Relaxed structures: CdAl4Sb4S

In CdAl4Sb4S, one Sb atom in 16 (site 3 of 4) was replaced by Se or Te. All runs used one cell of 40 atoms, in which the atoms and the lattice relaxed.

CdAl4Sb4S (R3m), relaxed in r2SCAN (VASP):
{"group": "R3m", "cell": {"a": 4.345, "c": 52.732}, "sites": [["Al", "3a", 0, 0, 0.2051], ["Al", "3a", 0, 0, 0.4027], ["Al", "3a", 0, 0, 0.6062], ["Al", "3a", 0, 0, 0.8039], ["Cd", "3a", 0, 0, 0], ["S", "3a", 0, 0, 0.6493], ["Sb", "3a", 0, 0, 0.0525], ["Sb", "3a", 0, 0, 0.2559], ["Sb", "3a", 0, 0, 0.4535], ["Sb", "3a", 0, 0, 0.8547]]}

Se substituting for Sb (site 3 of 4) in CdAl4Sb4S (R3m), 1 in 16, spin-polarized, relaxed in r2SCAN (VASP):
{"group": "R3m", "cell": {"a": 8.689, "c": 52.365}, "sites": [["Al", "3a", 0, 0, 0.0966], ["Al", "3a", 0, 0, 0.2925], ["Al", "3a", 0, 0, 0.6965], ["Al", "3a", 0, 0, 0.8935], ["Al", "9b", 0.0007, 0.5003, 0.2948], ["Al", "9b", 0.0014, 0.5007, 0.0978], ["Al", "9b", 0.0028, 0.5014, 0.8948], ["Al", "9b", 0.1682, 0.3364, 0.0288], ["Cd", "3a", 0, 0, 0.5021], ["Cd", "9b", 0.1671, 0.3343, 0.8336], ["S", "3a", 0, 0, 0.8503], ["S", "9b", 0.0057, 0.5028, 0.8517], ["Sb", "3a", 0, 0, 0.0451], ["Sb", "3a", 0, 0, 0.4488], ["Sb", "3a", 0, 0, 0.6454], ["Sb", "9b", 0.0009, 0.5004, 0.0465], ["Sb", "9b", 0.167, 0.3339, 0.5774], ["Sb", "9b", 0.1673, 0.3346, 0.7807], ["Sb", "9b", 0.1683, 0.3367, 0.9775], ["Se", "3a", 0, 0, 0.2433]]}

Se substituting for Sb (site 3 of 4) in CdAl4Sb4S (R3m), 1 in 16, spin-polarized, relaxed in PBEsol (VASP):
{"group": "R3m", "cell": {"a": 8.66, "c": 52.07}, "sites": [["Al", "3a", 0, 0, 0.0967], ["Al", "3a", 0, 0, 0.2923], ["Al", "3a", 0, 0, 0.6966], ["Al", "3a", 0, 0, 0.8929], ["Al", "9b", 0.0009, 0.5005, 0.2949], ["Al", "9b", 0.0014, 0.5007, 0.0981], ["Al", "9b", 0.0032, 0.5016, 0.8946], ["Al", "9b", 0.1684, 0.3368, 0.0289], ["Cd", "3a", 0, 0, 0.5024], ["Cd", "9b", 0.1672, 0.3344, 0.8339], ["S", "3a", 0, 0, 0.8494], ["S", "9b", 0.0052, 0.5026, 0.8511], ["Sb", "3a", 0, 0, 0.045], ["Sb", "3a", 0, 0, 0.4492], ["Sb", "3a", 0, 0, 0.6454], ["Sb", "9b", 0.0009, 0.5005, 0.0467], ["Sb", "9b", 0.1675, 0.335, 0.7811], ["Sb", "9b", 0.1678, 0.3355, 0.5773], ["Sb", "9b", 0.1685, 0.3371, 0.9774], ["Se", "3a", 0, 0, 0.2429]]}

Te substituting for Sb (site 3 of 4) in CdAl4Sb4S (R3m), 1 in 16, relaxed in r2SCAN (VASP):
{"group": "R3m", "cell": {"a": 8.72, "c": 52.455}, "sites": [["Al", "3a", 0, 0, 0.0971], ["Al", "3a", 0, 0, 0.296], ["Al", "3a", 0, 0, 0.6963], ["Al", "3a", 0, 0, 0.893], ["Al", "9b", 0.0002, 0.5001, 0.0976], ["Al", "9b", 0.0018, 0.5009, 0.2951], ["Al", "9b", 0.1671, 0.3342, 0.0293], ["Al", "9b", 0.1722, 0.3444, 0.2272], ["Cd", "3a", 0, 0, 0.5006], ["Cd", "9b", 0.0001, 0.5001, 0.5003], ["S", "3a", 0, 0, 0.85], ["S", "9b", 0.0017, 0.5009, 0.8509], ["Sb", "3a", 0, 0, 0.0459], ["Sb", "3a", 0, 0, 0.4477], ["Sb", "3a", 0, 0, 0.6452], ["Sb", "9b", 0.0002, 0.5001, 0.0464], ["Sb", "9b", 0.0007, 0.5003, 0.6447], ["Sb", "9b", 0.167, 0.334, 0.7808], ["Sb", "9b", 0.1686, 0.3372, 0.5775], ["Te", "3a", 0, 0, 0.2436]]}

Te substituting for Sb (site 3 of 4) in CdAl4Sb4S (R3m), 1 in 16, relaxed in PBEsol (VASP):
{"group": "R3m", "cell": {"a": 8.694, "c": 52.194}, "sites": [["Al", "3a", 0, 0, 0.1073], ["Al", "3a", 0, 0, 0.3035], ["Al", "3a", 0, 0, 0.7042], ["Al", "3a", 0, 0, 0.9026], ["Al", "9b", 0.0011, 0.5006, 0.3039], ["Al", "9b", 0.0113, 0.5057, 0.1065], ["Al", "9b", 0.1668, 0.3335, 0.2355], ["Al", "9b", 0.1676, 0.3352, 0.0382], ["Cd", "3a", 0, 0, 0.4991], ["Cd", "9b", 0.1668, 0.3335, 0.8328], ["S", "3a", 0, 0, 0.1506], ["S", "9b", 0.1675, 0.3351, 0.483], ["Sb", "3a", 0, 0, 0.3547], ["Sb", "3a", 0, 0, 0.5519], ["Sb", "3a", 0, 0, 0.954], ["Sb", "9b", 0.0007, 0.5004, 0.5522], ["Sb", "9b", 0.0043, 0.5022, 0.7559], ["Sb", "9b", 0.1668, 0.3336, 0.2868], ["Sb", "9b", 0.1671, 0.3341, 0.6886], ["Te", "3a", 0, 0, 0.7567]]}
